Relaxed surfaces of Cu3Ru4O12 (Im-3)

Miller indices refer to the conventional cell with roughly a = 7.4 Å. A slab's termination, or an adsorbate's site, needn't be the most stable one. Unless it was free, the lattice is the bulk crystal's, which may come from another functional.

A (110) slab with O added as an adsorbate (6 Cu, 25 O and 8 Ru atoms, net moment 2.7 μB), relaxed in RPBE with the first 25 atoms held:
39
Lattice="6.4378 0 0 -2.1459 6.0696 0 0 0 24.2298" pbc="T T F"
O 1.765 0.371 5.906
O 4.53 4.281 5.906
O 4.305 1.508 6.286
Cu -2.056 6.006 6.752
Ru 3.193 0.099 6.963
Ru 5.263 3.027 6.963
O 0.139 4.454 7.607
O 0.1 1.671 7.747
O 2.75 5.418 7.747
O 2.733 0.995 8.582
O 4.264 3.161 8.582
Ru 1.073 1.517 9.529
Cu 4.292 1.517 9.529
O 1.572 3.441 9.484
Cu 0 4.552 9.529
Ru 3.219 4.552 9.529
O -1.572 5.664 9.573
O -0.574 2.035 10.513
O 2.182 5.933 10.513
O 2.11 1.355 11.216
O 3.718 3.629 11.216
O -0.036 4.578 11.454
Ru 3.219 0 12.157
Ru -1.073 3.035 12.157
Cu 2.146 3.035 12.157
O 4.39 1.439 12.765
O 0.603 2.493 13.149
O 2.138 4.726 13.094
O 4.743 3.991 13.638
O 2.109 0.22 13.759
Cu 4.365 1.382 14.728
Ru 1.105 1.503 14.689
O 5.937 0.391 14.791
Ru 3.441 4.476 14.924
O 2.916 2.509 14.988
O 1.904 4.942 15.835
O 0.547 2.412 16.124
Cu 0.157 4.279 16.095
O 4.708 4.386 16.257

A (110) slab with O added as an adsorbate (6 Cu, 25 O and 8 Ru atoms, net moment 1.3 μB), relaxed in RPBE with the first 25 atoms held:
39
Lattice="6.4378 0 0 -2.1459 6.0696 0 0 0 24.2298" pbc="T T F"
O 1.765 0.371 5.906
O 4.53 4.281 5.906
O 4.305 1.508 6.286
Cu -2.056 6.006 6.752
Ru 3.193 0.099 6.963
Ru 5.263 3.027 6.963
O 0.139 4.454 7.607
O 0.1 1.671 7.747
O 2.75 5.418 7.747
O 2.733 0.995 8.582
O 4.264 3.161 8.582
Ru 1.073 1.517 9.529
Cu 4.292 1.517 9.529
O 1.572 3.441 9.484
Cu 0 4.552 9.529
Ru 3.219 4.552 9.529
O -1.572 5.664 9.573
O -0.574 2.035 10.513
O 2.182 5.933 10.513
O 2.11 1.355 11.216
O 3.718 3.629 11.216
O -0.036 4.578 11.454
Ru 3.219 0 12.157
Ru -1.073 3.035 12.157
Cu 2.146 3.035 12.157
O 4.356 1.479 12.819
O 2.253 4.729 13.018
O 0.572 2.442 13.079
O 2.177 0.117 13.849
O 4.834 4.062 13.806
Ru 3.113 4.603 14.691
Cu 4.41 1.619 14.813
Cu 0.007 4.49 14.841
O 5.83 0.362 14.955
Ru 1.145 1.498 15.017
O 2.81 2.645 14.965
O -0.109 2.748 15.584
O 1.645 4.891 15.733
O 1.678 0.735 16.46

A (110) slab (6 Cu, 24 O and 8 Ru atoms, net moment 1.4 μB), relaxed in RPBE with the first 25 atoms held:
38
Lattice="6.4378 0 0 -2.1459 6.0696 0 0 0 24.2298" pbc="T T F"
O 1.765 0.371 5.906
O 4.53 4.281 5.906
O 4.305 1.508 6.286
Cu -2.056 6.006 6.752
Ru 3.193 0.099 6.963
Ru 5.263 3.027 6.963
O 0.139 4.454 7.607
O 0.1 1.671 7.747
O 2.75 5.418 7.747
O 2.733 0.995 8.582
O 4.264 3.161 8.582
Ru 1.073 1.517 9.529
Cu 4.292 1.517 9.529
O 1.572 3.441 9.484
Cu 0 4.552 9.529
Ru 3.219 4.552 9.529
O -1.572 5.664 9.573
O -0.574 2.035 10.513
O 2.182 5.933 10.513
O 2.11 1.355 11.216
O 3.718 3.629 11.216
O -0.036 4.578 11.454
Ru 3.219 0 12.157
Ru -1.073 3.035 12.157
Cu 2.146 3.035 12.157
O 4.372 1.461 12.839
O 0.6 2.394 13.054
O 2.235 4.706 13.053
O 2.124 0.134 13.873
O 4.874 4.02 13.875
Ru 1.036 1.593 14.721
Ru 3.136 4.561 14.721
Cu 4.324 1.494 14.825
Cu 0.029 4.532 14.906
O 5.895 0.384 14.985
O 2.772 2.592 15.001
O 1.677 5.025 15.747
O 0.117 2.814 15.75

A (110) slab with CO added as an adsorbate (1 C, 6 Cu, 25 O and 8 Ru atoms, net moment 1.2 μB), relaxed in RPBE with the first 25 atoms held:
40
Lattice="6.4378 0 0 -2.1459 6.0696 0 0 0 24.2298" pbc="T T F"
O 1.765 0.371 5.906
O 4.53 4.281 5.906
O 4.305 1.508 6.286
Cu -2.056 6.006 6.752
Ru 3.193 0.099 6.963
Ru 5.263 3.027 6.963
O 0.139 4.454 7.607
O 0.1 1.671 7.747
O 2.75 5.418 7.747
O 2.733 0.995 8.582
O 4.264 3.161 8.582
Ru 1.073 1.517 9.529
Cu 4.292 1.517 9.529
O 1.572 3.441 9.484
Cu 0 4.552 9.529
Ru 3.219 4.552 9.529
O -1.572 5.664 9.573
O -0.574 2.035 10.513
O 2.182 5.933 10.513
O 2.11 1.355 11.216
O 3.718 3.629 11.216
O -0.036 4.578 11.454
Ru 3.219 0 12.157
Ru -1.073 3.035 12.157
Cu 2.146 3.035 12.157
O 4.343 1.473 12.844
O 0.588 2.35 13.009
O 2.141 4.686 13.094
O 2.087 0.143 13.81
O 4.927 3.982 13.868
Ru 0.989 1.585 14.677
Cu 4.229 1.294 14.833
Cu 0.09 4.562 14.808
Ru 3.24 4.44 14.942
O 5.911 0.419 14.959
O 2.734 2.483 15.03
O 0.195 2.887 15.697
O 1.635 5.182 15.708
C 4.018 4.31 16.649
O 4.383 4.304 17.746

A (110) slab with CO added as an adsorbate (1 C, 6 Cu, 25 O and 8 Ru atoms, net moment 0.8 μB), relaxed in RPBE with the first 27 atoms held:
40
Lattice="6.4378 0 0 -2.1459 6.0696 0 0 0 24.2298" pbc="T T F"
O 0.101 2.816 5.985
O 1.67 5.035 5.985
O 5.891 0.387 6.743
O 2.762 2.599 6.717
Cu 0.022 4.536 6.826
Cu 4.318 1.499 6.889
Ru 1.033 1.596 7.007
Ru 3.131 4.564 7.007
O 2.122 0.136 7.855
O 4.871 4.024 7.855
O 0.597 2.391 8.676
O 2.237 4.709 8.676
O 4.328 1.492 8.87
Ru 3.219 0 9.573
Ru -1.073 3.035 9.573
Cu 2.146 3.035 9.573
O -0.036 4.578 10.276
O 2.11 1.355 10.513
O 3.718 3.629 10.513
O -0.574 2.035 11.216
O 2.182 5.933 11.216
Ru 1.073 1.517 12.201
Cu 4.292 1.517 12.201
O 1.572 3.441 12.245
Cu 0 4.552 12.201
Ru 3.219 4.552 12.201
O -1.572 5.664 12.157
O 2.732 0.998 13.138
O 4.255 3.188 13.146
O 0.103 1.654 13.931
O 2.732 5.481 13.914
O 0.147 4.494 14.126
Ru 3.201 0.157 14.774
Ru -1.05 3.066 14.909
Cu -2.084 6.007 14.884
O 4.273 1.493 15.505
O 1.712 0.371 15.772
O 4.341 4.343 15.763
C -0.026 2.938 16.532
O 0.544 2.935 17.53

A (110) slab with CO added as an adsorbate (1 C, 6 Cu, 25 O and 8 Ru atoms, net moment 1.3 μB), relaxed in RPBE with the first 25 atoms held:
40
Lattice="6.4378 0 0 -2.1459 6.0696 0 0 0 24.2298" pbc="T T F"
O 1.765 0.371 5.906
O 4.53 4.281 5.906
O 4.305 1.508 6.286
Cu -2.056 6.006 6.752
Ru 3.193 0.099 6.963
Ru 5.263 3.027 6.963
O 0.139 4.454 7.607
O 0.1 1.671 7.747
O 2.75 5.418 7.747
O 2.733 0.995 8.582
O 4.264 3.161 8.582
Ru 1.073 1.517 9.529
Cu 4.292 1.517 9.529
O 1.572 3.441 9.484
Cu 0 4.552 9.529
Ru 3.219 4.552 9.529
O -1.572 5.664 9.573
O -0.574 2.035 10.513
O 2.182 5.933 10.513
O 2.11 1.355 11.216
O 3.718 3.629 11.216
O -0.036 4.578 11.454
Ru 3.219 0 12.157
Ru -1.073 3.035 12.157
Cu 2.146 3.035 12.157
O 4.33 1.477 12.843
O 0.581 2.419 13.089
O 2.244 4.703 13.098
O 2.099 0.064 13.818
O 4.803 3.851 14.107
Ru 1.023 1.424 14.673
Cu 4.879 1.972 14.817
Ru 3.024 4.661 14.827
Cu -0.038 4.391 14.971
O 5.869 0.33 15.052
O 2.78 2.467 15.254
O 1.536 4.796 15.852
O 1.431 1.401 16.643
C 2.53 2.136 16.629
O 3.264 2.48 17.52

A (110) slab with CO added as an adsorbate (1 C, 6 Cu, 25 O and 8 Ru atoms, net moment 1.8 μB), relaxed in RPBE with the first 25 atoms held:
40
Lattice="6.4378 0 0 -2.1459 6.0696 0 0 0 24.2298" pbc="T T F"
O 1.765 0.371 5.906
O 4.53 4.281 5.906
O 4.305 1.508 6.286
Cu -2.056 6.006 6.752
Ru 3.193 0.099 6.963
Ru 5.263 3.027 6.963
O 0.139 4.454 7.607
O 0.1 1.671 7.747
O 2.75 5.418 7.747
O 2.733 0.995 8.582
O 4.264 3.161 8.582
Ru 1.073 1.517 9.529
Cu 4.292 1.517 9.529
O 1.572 3.441 9.484
Cu 0 4.552 9.529
Ru 3.219 4.552 9.529
O -1.572 5.664 9.573
O -0.574 2.035 10.513
O 2.182 5.933 10.513
O 2.11 1.355 11.216
O 3.718 3.629 11.216
O -0.036 4.578 11.454
Ru 3.219 0 12.157
Ru -1.073 3.035 12.157
Cu 2.146 3.035 12.157
O 4.403 1.439 12.837
O 0.598 2.484 13.155
O 2.149 4.678 13.155
O 2.143 0.167 13.861
O 4.849 3.993 13.861
Ru 1.096 1.533 14.729
Ru 3.212 4.525 14.729
Cu -0.07 4.602 14.836
Cu 4.376 1.458 14.859
O 5.92 0.366 15.043
O 2.821 2.557 15.041
O 0.254 3.003 16.067
O 1.545 4.828 16.067
C 1.216 3.692 16.775
O 1.655 3.382 17.851

A (100) slab (9 Cu, 36 O and 12 Ru atoms, net moment 0.2 μB), relaxed in RPBE with the first 31 atoms held:
57
Lattice="7.4337 0 0 0 7.4337 0 0 0 24.2406" pbc="T T F"
O 2.15 0.001 5.928
O 5.288 -0.001 5.917
O 3.717 2.269 6.001
O 3.718 5.165 6.001
Ru 5.483 1.799 6.545
Ru 5.484 5.633 6.546
Ru 1.952 1.801 6.552
Ru 1.953 5.634 6.552
O 1.446 3.717 6.802
O 5.992 3.717 6.796
O 7.433 1.385 6.931
O 0 6.049 6.931
Cu 7.432 3.717 8.223
Cu 7.431 0 8.315
Cu 3.72 0 8.419
O 2.415 1.385 8.373
O 5.021 1.383 8.365
O 2.415 6.049 8.373
O 5.019 6.049 8.365
O 0 1.33 9.74
O 1.393 3.717 9.677
O 6.041 3.717 9.677
O 0 6.104 9.74
Ru 1.858 1.858 10.205
Ru 5.575 1.858 10.205
Ru 1.858 5.575 10.205
Ru 5.575 5.575 10.205
O 2.324 0 10.734
O 5.11 0 10.734
O 3.717 2.387 10.671
O 3.717 5.047 10.671
Cu 7.396 3.717 12.043
Cu 3.719 0 12.061
O 1.318 2.347 12.06
O 6.078 2.328 12.088
Cu 3.752 3.717 12.052
O 1.318 5.087 12.06
O 6.078 5.106 12.088
O 2.264 0 13.327
O 5.177 0 13.351
O 3.714 2.352 13.412
O 3.714 5.082 13.413
Ru 1.899 1.892 13.898
Ru 1.898 5.542 13.898
Ru 5.523 1.824 14.006
Ru 5.524 5.61 14.006
O 7.394 1.477 14.595
O 1.572 3.717 14.586
O 5.863 3.717 14.612
O 7.394 5.959 14.592
Cu 0.777 0 15.504
Cu 0.01 3.712 15.62
O 4.944 1.366 15.694
O 4.944 6.068 15.695
Cu 3.663 0 15.798
O 2.224 1.292 15.752
O 2.224 6.143 15.754

A (100) slab (9 Cu, 36 O and 12 Ru atoms), relaxed in RPBE with the first 26 atoms held:
57
Lattice="7.4337 0 0 0 7.4337 0 0 0 24.2406" pbc="T T F"
Cu 3.675 0 5.944
O 2.232 1.292 5.979
O 2.233 6.142 5.978
O 4.956 1.367 6.057
Cu 0.014 3.721 6.121
O 4.955 6.067 6.057
Cu 0.782 0 6.227
O 7.403 1.473 7.148
O 5.877 3.717 7.149
O 7.403 5.958 7.144
O 1.579 3.717 7.154
Ru 5.535 1.824 7.747
Ru 5.534 5.61 7.747
Ru 1.907 1.887 7.833
Ru 1.908 5.547 7.833
O 3.721 2.348 8.327
O 3.721 5.085 8.328
O 2.274 0 8.402
O 5.188 0 8.399
Cu 3.717 0 9.677
O 1.33 2.324 9.677
O 6.104 2.324 9.677
Cu 0 3.717 9.677
Cu 3.717 3.717 9.677
O 1.33 5.11 9.677
O 6.104 5.11 9.677
O 2.33 0 11.03
O 5.104 0 11.025
O 3.718 2.394 11.07
O 3.718 5.04 11.07
Ru 1.836 1.886 11.531
Ru 5.605 1.889 11.516
Ru 1.836 5.548 11.531
Ru 5.605 5.545 11.516
O 0 1.335 12.02
O 0 6.099 12.02
O 1.401 3.717 12.164
O 6.033 3.717 12.161
Cu 3.726 0 13.281
Cu 7.429 0 13.443
O 2.411 1.388 13.364
O 5.031 1.388 13.366
O 2.411 6.046 13.364
O 5.031 6.045 13.366
Cu 0.001 3.717 13.577
O 0 1.386 14.824
O 0 6.048 14.824
O 1.45 3.717 14.975
O 5.99 3.717 14.977
Ru 1.957 1.798 15.189
Ru 5.481 1.798 15.192
Ru 1.957 5.636 15.19
Ru 5.481 5.636 15.191
O 3.719 2.271 15.734
O 3.719 5.163 15.734
O 2.158 0 15.807
O 5.277 0 15.815

A (100) slab with H added as an adsorbate (9 Cu, 1 H, 36 O and 12 Ru atoms, net moment 1.4 μB), relaxed in RPBE with the first 31 atoms held:
58
Lattice="7.4337 0 0 0 7.4337 0 0 0 24.2406" pbc="T T F"
O 2.15 0.001 5.928
O 5.288 -0.001 5.917
O 3.717 2.269 6.001
O 3.718 5.165 6.001
Ru 5.483 1.799 6.545
Ru 5.484 5.633 6.546
Ru 1.952 1.801 6.552
Ru 1.953 5.634 6.552
O 1.446 3.717 6.802
O 5.992 3.717 6.796
O 7.433 1.385 6.931
O 0 6.049 6.931
Cu 7.432 3.717 8.223
Cu 7.431 0 8.315
Cu 3.72 0 8.419
O 2.415 1.385 8.373
O 5.021 1.383 8.365
O 2.415 6.049 8.373
O 5.019 6.049 8.365
O 0 1.33 9.74
O 1.393 3.717 9.677
O 6.041 3.717 9.677
O 0 6.104 9.74
Ru 1.858 1.858 10.205
Ru 5.575 1.858 10.205
Ru 1.858 5.575 10.205
Ru 5.575 5.575 10.205
O 2.324 0 10.734
O 5.11 0 10.734
O 3.717 2.387 10.671
O 3.717 5.047 10.671
Cu 0.024 3.729 12.042
Cu 3.714 0.001 12.064
O 1.326 2.324 12.077
O 6.097 2.362 12.065
Cu 3.693 3.709 12.055
O 1.357 5.108 12.094
O 6.119 5.099 12.057
O 5.17 0.008 13.329
O 2.283 0.018 13.385
O 3.728 5.081 13.4
O 3.696 2.369 13.461
Ru 1.868 1.861 13.923
Ru 5.524 1.902 13.91
Ru 5.54 5.545 13.887
Ru 1.933 5.612 14.007
O 0.05 1.455 14.559
O 1.575 3.697 14.607
O 5.863 3.719 14.595
O 0.059 5.943 14.618
Cu 6.66 7.427 15.491
Cu 7.428 3.839 15.618
O 2.495 6.037 15.726
O 5.212 6.131 15.748
O 5.217 1.283 15.764
Cu 3.798 7.394 15.83
O 2.462 1.347 15.87
H 1.672 0.928 16.262

A (100) slab with H added as an adsorbate (9 Cu, 1 H, 36 O and 12 Ru atoms, net moment 0.1 μB), relaxed in RPBE with the first 26 atoms held:
58
Lattice="7.4337 0 0 0 7.4337 0 0 0 24.2406" pbc="T T F"
Cu 3.675 0 5.944
O 2.232 1.292 5.979
O 2.233 6.142 5.978
O 4.956 1.367 6.057
Cu 0.014 3.721 6.121
O 4.955 6.067 6.057
Cu 0.782 0 6.227
O 7.403 1.473 7.148
O 5.877 3.717 7.149
O 7.403 5.958 7.144
O 1.579 3.717 7.154
Ru 5.535 1.824 7.747
Ru 5.534 5.61 7.747
Ru 1.907 1.887 7.833
Ru 1.908 5.547 7.833
O 3.721 2.348 8.327
O 3.721 5.085 8.328
O 2.274 0 8.402
O 5.188 0 8.399
Cu 3.717 0 9.677
O 1.33 2.324 9.677
O 6.104 2.324 9.677
Cu 0 3.717 9.677
Cu 3.717 3.717 9.677
O 1.33 5.11 9.677
O 6.104 5.11 9.677
O 2.33 0.004 11.034
O 5.104 0.003 11.03
O 3.718 2.397 11.076
O 3.719 5.04 11.075
Ru 1.839 1.889 11.535
Ru 5.606 1.892 11.519
Ru 1.846 5.549 11.528
Ru 5.599 5.545 11.513
O 0.002 1.332 12.005
O 0.003 6.081 11.993
O 1.401 3.72 12.164
O 6.032 3.72 12.16
Cu 3.728 0.018 13.305
O 2.429 1.428 13.388
O 5.013 1.434 13.39
O 2.418 6.054 13.372
O 5.037 6.062 13.374
Cu 7.432 7.397 13.382
Cu 0.001 3.748 13.569
O 0.002 1.312 14.747
O 0.004 6.05 14.792
O 1.429 3.713 14.982
O 6.015 3.713 14.983
Ru 1.854 1.788 15.182
Ru 5.584 1.788 15.183
Ru 1.945 5.654 15.197
Ru 5.496 5.654 15.199
O 3.722 5.107 15.746
O 2.156 0.014 15.82
O 5.287 0.016 15.827
O 3.72 2.369 15.856
H 3.72 3.366 15.86

A (100) slab (9 Cu, 36 O and 12 Ru atoms), relaxed in RPBE with the first 31 atoms held:
57
Lattice="7.4337 0 0 0 7.4337 0 0 0 24.2406" pbc="T T F"
O 2.15 0.001 5.928
O 5.288 -0.001 5.917
O 3.717 2.269 6.001
O 3.718 5.165 6.001
Ru 5.483 1.799 6.545
Ru 5.484 5.633 6.546
Ru 1.952 1.801 6.552
Ru 1.953 5.634 6.552
O 1.446 3.717 6.802
O 5.992 3.717 6.796
O 7.433 1.385 6.931
O 0 6.049 6.931
Cu 7.432 3.717 8.223
Cu 7.431 0 8.315
Cu 3.72 0 8.419
O 2.415 1.385 8.373
O 5.021 1.383 8.365
O 2.415 6.049 8.373
O 5.019 6.049 8.365
O 0 1.33 9.74
O 1.393 3.717 9.677
O 6.041 3.717 9.677
O 0 6.104 9.74
Ru 1.858 1.858 10.205
Ru 5.575 1.858 10.205
Ru 1.858 5.575 10.205
Ru 5.575 5.575 10.205
O 2.324 0 10.734
O 5.11 0 10.734
O 3.717 2.387 10.671
O 3.717 5.047 10.671
Cu 0.04 3.717 12.044
Cu 3.716 0 12.06
O 1.359 2.327 12.091
O 6.119 2.346 12.058
Cu 3.684 3.716 12.052
O 1.359 5.106 12.091
O 6.118 5.087 12.06
O 5.17 0.001 13.327
O 2.261 0 13.352
O 3.722 2.358 13.421
O 3.723 5.082 13.411
Ru 5.538 1.892 13.894
Ru 5.538 5.542 13.897
Ru 1.912 1.826 14.005
Ru 1.915 5.61 14.006
O 0.042 1.467 14.574
O 1.572 3.717 14.613
O 5.866 3.717 14.584
O 0.045 5.957 14.598
Cu 6.661 0 15.504
Cu 7.425 3.727 15.624
O 2.494 1.367 15.693
O 2.496 6.07 15.694
Cu 3.776 0.002 15.797
O 5.217 1.292 15.753
O 5.214 6.143 15.753

A (100) slab with CH3 added as an adsorbate (1 C, 9 Cu, 3 H, 36 O and 12 Ru atoms, net moment 0.9 μB), relaxed in RPBE with the first 31 atoms held:
61
Lattice="7.4337 0 0 0 7.4337 0 0 0 24.2406" pbc="T T F"
O 2.15 0.001 5.928
O 5.288 -0.001 5.917
O 3.717 2.269 6.001
O 3.718 5.165 6.001
Ru 5.483 1.799 6.545
Ru 5.484 5.633 6.546
Ru 1.952 1.801 6.552
Ru 1.953 5.634 6.552
O 1.446 3.717 6.802
O 5.992 3.717 6.796
O 7.433 1.385 6.931
O 0 6.049 6.931
Cu 7.432 3.717 8.223
Cu 7.431 0 8.315
Cu 3.72 0 8.419
O 2.415 1.385 8.373
O 5.021 1.383 8.365
O 2.415 6.049 8.373
O 5.019 6.049 8.365
O 0 1.33 9.74
O 1.393 3.717 9.677
O 6.041 3.717 9.677
O 0 6.104 9.74
Ru 1.858 1.858 10.205
Ru 5.575 1.858 10.205
Ru 1.858 5.575 10.205
Ru 5.575 5.575 10.205
O 2.324 0 10.734
O 5.11 0 10.734
O 3.717 2.387 10.671
O 3.717 5.047 10.671
Cu 0.023 3.702 12.045
O 1.358 2.319 12.092
O 6.121 2.332 12.055
Cu 3.693 3.723 12.053
O 1.328 5.109 12.086
O 6.096 5.072 12.064
Cu 3.716 7.429 12.064
O 5.17 7.426 13.332
O 3.73 2.349 13.394
O 2.291 7.414 13.39
O 3.694 5.063 13.454
Ru 5.541 1.891 13.883
Ru 5.522 5.532 13.909
Ru 1.853 5.566 13.922
Ru 1.939 1.816 14.005
O 0.044 5.985 14.525
O 0.065 1.492 14.623
O 1.562 3.725 14.586
O 5.855 3.717 14.596
Cu 6.673 0.008 15.481
Cu 7.42 3.541 15.616
O 2.508 1.403 15.721
Cu 3.818 0.051 15.829
O 5.226 1.314 15.751
O 2.541 6.032 15.837
O 5.244 6.16 15.778
H 1.236 4.87 16.959
C 1.884 5.768 17.061
H 1.247 6.609 17.388
H 2.63 5.545 17.842

A (100) slab with O added as an adsorbate (9 Cu, 37 O and 12 Ru atoms, net moment 1.6 μB), relaxed in RPBE with the first 26 atoms held:
58
Lattice="7.4337 0 0 0 7.4337 0 0 0 24.2406" pbc="T T F"
Cu 3.675 0 5.944
O 2.232 1.292 5.979
O 2.233 6.142 5.978
O 4.956 1.367 6.057
Cu 0.014 3.721 6.121
O 4.955 6.067 6.057
Cu 0.782 0 6.227
O 7.403 1.473 7.148
O 5.877 3.717 7.149
O 7.403 5.958 7.144
O 1.579 3.717 7.154
Ru 5.535 1.824 7.747
Ru 5.534 5.61 7.747
Ru 1.907 1.887 7.833
Ru 1.908 5.547 7.833
O 3.721 2.348 8.327
O 3.721 5.085 8.328
O 2.274 0 8.402
O 5.188 0 8.399
Cu 3.717 0 9.677
O 1.33 2.324 9.677
O 6.104 2.324 9.677
Cu 0 3.717 9.677
Cu 3.717 3.717 9.677
O 1.33 5.11 9.677
O 6.104 5.11 9.677
O 2.326 7.432 11.028
O 5.111 7.43 11.019
O 3.72 2.392 11.072
O 3.715 5.045 11.073
Ru 1.839 1.886 11.521
Ru 5.6 1.876 11.519
Ru 5.604 5.547 11.512
Ru 1.846 5.564 11.572
O 0.007 1.335 12.027
O 7.433 6.102 11.985
O 1.398 3.721 12.134
O 6.041 3.712 12.149
O 2.428 1.375 13.346
Cu 3.678 7.368 13.316
Cu 0.023 0.004 13.426
O 5.031 1.329 13.361
O 2.308 6.017 13.427
O 4.974 5.986 13.359
Cu 0.005 3.73 13.539
O 7.398 6.039 14.742
O 0.018 1.369 14.833
O 1.428 3.657 14.893
O 5.997 3.714 14.936
Ru 2 1.838 15.144
Ru 5.52 1.782 15.172
Ru 5.482 5.622 15.17
Ru 1.871 5.647 15.488
O 3.76 2.299 15.683
O 3.707 5.181 15.691
O 2.238 0.074 15.804
O 5.293 7.423 15.794
O 1.195 5.297 17.027

A (100) slab with O2H added as an adsorbate (9 Cu, 1 H, 38 O and 12 Ru atoms, net moment 1.1 μB), relaxed in RPBE with the first 26 atoms held:
60
Lattice="7.4337 0 0 0 7.4337 0 0 0 24.2406" pbc="T T F"
Cu 3.675 0 5.944
O 2.232 1.292 5.979
O 2.233 6.142 5.978
O 4.956 1.367 6.057
Cu 0.014 3.721 6.121
O 4.955 6.067 6.057
Cu 0.782 0 6.227
O 7.403 1.473 7.148
O 5.877 3.717 7.149
O 7.403 5.958 7.144
O 1.579 3.717 7.154
Ru 5.535 1.824 7.747
Ru 5.534 5.61 7.747
Ru 1.907 1.887 7.833
Ru 1.908 5.547 7.833
O 3.721 2.348 8.327
O 3.721 5.085 8.328
O 2.274 0 8.402
O 5.188 0 8.399
Cu 3.717 0 9.677
O 1.33 2.324 9.677
O 6.104 2.324 9.677
Cu 0 3.717 9.677
Cu 3.717 3.717 9.677
O 1.33 5.11 9.677
O 6.104 5.11 9.677
O 2.321 7.432 11.026
O 5.102 7.428 11.022
O 3.718 2.391 11.069
O 3.715 5.042 11.075
Ru 1.838 1.884 11.525
Ru 5.602 1.878 11.511
Ru 5.602 5.541 11.521
Ru 1.849 5.562 11.557
O 0.003 1.331 12.016
O 7.432 6.1 11.985
O 6.035 3.708 12.148
O 1.395 3.721 12.156
O 2.431 1.389 13.347
Cu 3.709 7.396 13.307
O 5.036 1.341 13.355
O 2.368 6.043 13.419
O 5.007 6.011 13.377
Cu 0.008 7.422 13.415
Cu 0.005 3.711 13.552
O 7.415 6.021 14.745
O 0.012 1.35 14.808
O 6.011 3.682 14.939
O 1.413 3.668 14.979
Ru 1.996 1.782 15.167
Ru 5.5 1.756 15.171
Ru 5.476 5.611 15.203
Ru 1.89 5.625 15.336
O 3.751 2.279 15.699
O 3.717 5.152 15.714
O 2.196 0.056 15.823
O 5.281 7.41 15.811
H 0.119 4.006 16.582
O 1.219 5.453 17.154
O 0.026 4.685 17.297

A (100) slab with O2H added as an adsorbate (9 Cu, 1 H, 38 O and 12 Ru atoms, net moment 1.3 μB), relaxed in RPBE with the first 26 atoms held:
60
Lattice="7.4337 0 0 0 7.4337 0 0 0 24.2406" pbc="T T F"
Cu 3.675 0 5.944
O 2.232 1.292 5.979
O 2.233 6.142 5.978
O 4.956 1.367 6.057
Cu 0.014 3.721 6.121
O 4.955 6.067 6.057
Cu 0.782 0 6.227
O 7.403 1.473 7.148
O 5.877 3.717 7.149
O 7.403 5.958 7.144
O 1.579 3.717 7.154
Ru 5.535 1.824 7.747
Ru 5.534 5.61 7.747
Ru 1.907 1.887 7.833
Ru 1.908 5.547 7.833
O 3.721 2.348 8.327
O 3.721 5.085 8.328
O 2.274 0 8.402
O 5.188 0 8.399
Cu 3.717 0 9.677
O 1.33 2.324 9.677
O 6.104 2.324 9.677
Cu 0 3.717 9.677
Cu 3.717 3.717 9.677
O 1.33 5.11 9.677
O 6.104 5.11 9.677
O 2.329 0.002 11.024
O 5.11 0.001 11.022
O 3.719 2.39 11.074
O 3.721 5.041 11.074
Ru 1.84 1.883 11.53
Ru 5.595 1.875 11.54
Ru 5.607 5.547 11.51
Ru 1.845 5.557 11.529
O 0.006 1.334 11.997
O 0.003 6.1 12.019
O 6.041 3.714 12.14
O 1.403 3.721 12.154
Cu 3.755 0.03 13.318
O 2.443 1.411 13.363
O 5.1 1.387 13.412
O 2.416 6.081 13.363
O 5.04 6.061 13.366
Cu 7.419 7.433 13.427
Cu 7.431 3.71 13.544
O 0.027 1.384 14.781
O 7.429 6.056 14.82
O 1.432 3.719 14.938
O 5.995 3.753 14.905
Ru 1.961 1.799 15.178
Ru 1.941 5.639 15.172
Ru 5.47 5.61 15.168
Ru 5.545 1.812 15.323
O 3.711 2.24 15.704
O 3.697 5.145 15.697
O 2.146 7.43 15.805
O 5.256 7.364 15.89
O 6.093 2.185 17.14
H 5.263 0.557 17.625
O 5.65 1.306 18.157

A (100) slab with O2H added as an adsorbate (9 Cu, 1 H, 38 O and 12 Ru atoms, net moment 1.3 μB), relaxed in RPBE with the first 31 atoms held:
60
Lattice="7.4337 0 0 0 7.4337 0 0 0 24.2406" pbc="T T F"
O 2.15 0.001 5.928
O 5.288 -0.001 5.917
O 3.717 2.269 6.001
O 3.718 5.165 6.001
Ru 5.483 1.799 6.545
Ru 5.484 5.633 6.546
Ru 1.952 1.801 6.552
Ru 1.953 5.634 6.552
O 1.446 3.717 6.802
O 5.992 3.717 6.796
O 7.433 1.385 6.931
O 0 6.049 6.931
Cu 7.432 3.717 8.223
Cu 7.431 0 8.315
Cu 3.72 0 8.419
O 2.415 1.385 8.373
O 5.021 1.383 8.365
O 2.415 6.049 8.373
O 5.019 6.049 8.365
O 0 1.33 9.74
O 1.393 3.717 9.677
O 6.041 3.717 9.677
O 0 6.104 9.74
Ru 1.858 1.858 10.205
Ru 5.575 1.858 10.205
Ru 1.858 5.575 10.205
Ru 5.575 5.575 10.205
O 2.324 0 10.734
O 5.11 0 10.734
O 3.717 2.387 10.671
O 3.717 5.047 10.671
Cu 7.405 3.736 12.042
O 6.109 2.322 12.073
O 1.329 2.359 12.056
Cu 3.739 3.713 12.064
O 1.312 5.105 12.052
O 6.07 5.112 12.089
Cu 3.717 7.43 12.068
O 2.256 0.008 13.329
O 5.13 0.01 13.399
O 3.695 5.07 13.426
O 3.737 2.377 13.477
Ru 1.893 1.898 13.899
Ru 5.581 1.862 13.92
Ru 1.872 5.548 13.892
Ru 5.509 5.599 14.028
O 7.385 1.442 14.513
O 1.479 3.719 14.545
O 5.918 3.706 14.578
O 7.37 5.968 14.594
Cu 0.741 0.005 15.521
O 4.919 6.02 15.72
O 2.211 6.128 15.741
O 2.211 1.294 15.766
Cu 0.038 3.795 15.812
Cu 3.623 7.399 15.827
O 4.966 1.362 15.858
H 4.504 2.145 16.21
O 7.171 3.919 17.667
O 6.963 2.889 18.381
